Relaxed surfaces of Mg6GaGe2 (P-62m)

Miller indices refer to the conventional cell with roughly a = 7.5 Å, c = 3.7 Å. A slab's termination, or an adsorbate's site, needn't be the most stable one. Unless it was free, the lattice is the bulk crystal's, which may come from another functional.

A (10-11) slab (8 Ga, 16 Ge and 48 Mg atoms), relaxed in r2SCAN with the first 26 atoms held:
72
Lattice="8.2309 0 0 1.9571 12.9303 0 0 0 27.8118" pbc="T T F"
Ge 7.051 3.421 11.657
Ge 3.914 9.886 11.657
Ga 2.936 1.424 12.219
Mg 1.058 5.294 12.219
Ga 8.03 7.89 12.219
Mg 6.152 11.759 12.219
Ge 3.914 5.893 12.782
Ge 9.008 12.358 12.782
Mg 5.538 1.653 13.033
Mg 2.401 8.119 13.033
Mg 0.417 1.806 13.574
Mg 5.511 8.271 13.574
Mg 3.103 3.572 13.906
Mg 8.197 10.037 13.906
Mg 6.152 4.588 14.238
Mg 3.015 11.053 14.238
Mg 3.103 0.472 14.779
Mg 8.197 6.937 14.779
Ge 0.777 4.371 15.03
Ge 5.871 10.836 15.03
Ga 4.893 2.374 15.592
Mg 3.015 6.244 15.592
Ga 1.756 8.839 15.592
Mg 8.109 12.709 15.592
Ge 0.777 0.377 16.155
Ge 5.871 6.842 16.155
Mg 7.391 1.711 7.36
Mg 2.417 2.82 7.799
Mg 7.611 9.231 7.905
Mg 4.352 5.207 8.119
Mg 9.464 11.566 8.131
Ge 5.14 2.68 8.245
Ge 2.091 9.099 8.476
Ga 1.084 0.502 8.643
Ga 6.154 7.065 8.739
Mg 4.204 10.775 8.949
Mg 7.273 4.446 9.039
Ge 1.993 4.934 9.44
Ge 7.039 11.423 9.397
Mg 3.662 0.704 9.528
Mg 8.787 7.148 9.607
Mg 3.637 7.438 10.075
Mg 6.69 0.848 10.254
Mg 1.124 2.591 10.529
Mg 6.25 9.096 10.595
Mg 4.2 3.628 10.859
Mg 9.227 10.144 10.913
Mg 6.216 6.036 11.384
Mg 3.103 12.478 11.35
Mg 7.466 2.66 16.435
Mg 4.345 9.082 16.451
Mg 7.506 9.279 16.92
Mg 2.358 2.745 16.952
Mg 5.039 4.509 17.225
Mg 1.979 10.995 17.279
Mg 4.996 11.991 17.554
Mg 7.963 5.576 17.759
Mg 1.888 7.79 18.219
Mg 5.017 1.36 18.287
Ge 2.71 5.294 18.373
Ge 7.857 11.805 18.421
Mg 8.082 0.859 18.771
Mg 5.04 7.165 18.852
Ga 6.71 3.372 19.1
Ga 3.65 9.699 19.146
Ge 7.667 7.815 19.388
Ge 2.532 1.408 19.564
Mg 1.053 3.611 19.712
Mg 6.23 9.997 19.69
Mg 4.11 3.62 19.972
Mg 9.228 10.023 19.965
Mg 3.859 11.959 20.426

A (11-22) slab (7 Ga, 14 Ge and 42 Mg atoms), relaxed in r2SCAN with the first 24 atoms held:
63
Lattice="8.2309 0 0 0 12.4464 0 0 0 26.9424" pbc="T T F"
Ga 0.979 0 11.367
Ge 5.094 2.074 11.367
Ge 5.094 10.372 11.367
Mg 4.282 4.613 11.821
Mg 4.282 7.834 11.821
Mg 3.581 0 12.213
Mg 7.332 3.725 12.416
Mg 7.332 8.722 12.416
Mg 6.691 0 12.774
Ge 1.957 4.149 13.12
Ga 6.073 6.223 13.12
Ge 1.957 8.298 13.12
Mg 1.145 1.61 13.573
Mg 1.145 10.836 13.573
Mg 0.444 6.223 13.965
Mg 4.195 2.498 14.168
Mg 4.195 9.948 14.168
Mg 3.554 6.223 14.526
Ga 2.936 0 14.872
Ge 7.051 2.074 14.872
Ge 7.051 10.372 14.872
Mg 6.239 4.613 15.325
Mg 6.239 7.834 15.325
Mg 5.538 0 15.717
Mg 0.929 2.36 7.747
Mg 0.929 10.086 7.747
Ga 7.969 0 7.849
Mg 5.297 0 8.241
Mg 2.626 4.619 8.509
Mg 2.626 7.828 8.509
Ge 3.768 2.17 8.628
Ge 3.768 10.277 8.628
Mg 2.279 0 9.004
Mg 5.685 3.909 9.035
Mg 5.685 8.537 9.035
Ge 0.127 4.157 9.548
Ge 0.127 8.29 9.548
Ga 4.313 6.223 9.618
Mg 7.432 1.581 10.081
Mg 7.432 10.866 10.081
Mg 6.888 6.223 10.465
Mg 2.086 2.568 10.84
Mg 2.086 9.878 10.84
Mg 1.681 6.223 11.046
Mg 1.109 3.706 15.891
Mg 1.109 8.74 15.891
Mg 0.394 0 16.271
Ge 3.993 4.178 16.698
Ga 8.087 6.223 16.705
Ge 3.993 8.269 16.698
Mg 3.057 1.695 17.165
Mg 3.057 10.752 17.165
Mg 2.475 6.223 17.498
Mg 6.086 2.356 17.551
Mg 6.086 10.09 17.551
Mg 5.476 6.223 17.8
Ge 0.545 2.044 18.377
Ge 0.545 10.403 18.377
Ga 4.699 0 18.524
Mg 0.07 4.562 18.777
Mg 0.07 7.884 18.777
Mg 7.232 0 19.195
Mg 2.068 0 19.419

A (10-12) slab (6 Ga, 12 Ge and 36 Mg atoms), relaxed in r2SCAN:
54
Lattice="7.186 0 0 0 13.0776 0 0 0 25.4033" pbc="T T F"
Mg 5.75 1.942 7.473
Mg 5.055 7.606 7.904
Ga 0.024 12.669 7.889
Mg 1.457 6.35 8.237
Mg 2.769 12.676 8.216
Ge 7.067 4.211 8.316
Mg 4.4 4.508 8.394
Mg 5.5 10.584 8.36
Mg 2.665 9.166 8.874
Ge 0.082 8.609 9.047
Mg 0.964 1.842 9.104
Ge 3.598 2.081 9.081
Mg 5.314 0.111 9.838
Ga 3.565 6.579 9.919
Mg 6.381 6.151 10.149
Mg 0.844 11.354 10.217
Ge 3.601 11.171 10.465
Mg 2.106 4.239 10.603
Mg 5.711 3.057 10.88
Mg 4.586 8.705 11.301
Ga 0.064 0.64 11.55
Mg 2.829 0.782 11.554
Ge 7.178 9.184 11.613
Mg 1.719 7.167 11.871
Mg 4.464 5.627 12.385
Ge 7.151 5.174 12.513
Mg 5.791 11.385 12.456
Ge 3.558 3.212 12.89
Mg 2.198 10.079 12.947
Mg 0.871 2.759 13.019
Mg 5.312 1.22 13.532
Mg 6.422 7.605 13.849
Ge 3.585 12.28 13.791
Ga 3.657 7.747 13.853
Mg 0.993 12.759 14.102
Mg 2.118 5.33 14.523
Mg 5.699 4.147 14.8
Ge 0.008 10.293 14.938
Mg 4.437 10.11 15.187
Mg 2.788 2.236 15.254
Ga 7.158 1.808 15.484
Mg 1.721 8.276 15.565
Ge 0.005 6.305 16.322
Mg 4.557 6.545 16.299
Ge 3.675 12.855 16.356
Mg 6.258 12.298 16.53
Mg 0.807 3.879 17.01
Mg 1.907 10.88 17.043
Ge 3.474 4.176 17.088
Mg 5.05 2.037 17.166
Mg 6.362 8.788 17.188
Mg 1.462 0.781 17.499
Ga 3.616 8.795 17.515
Mg 2.157 6.445 17.931
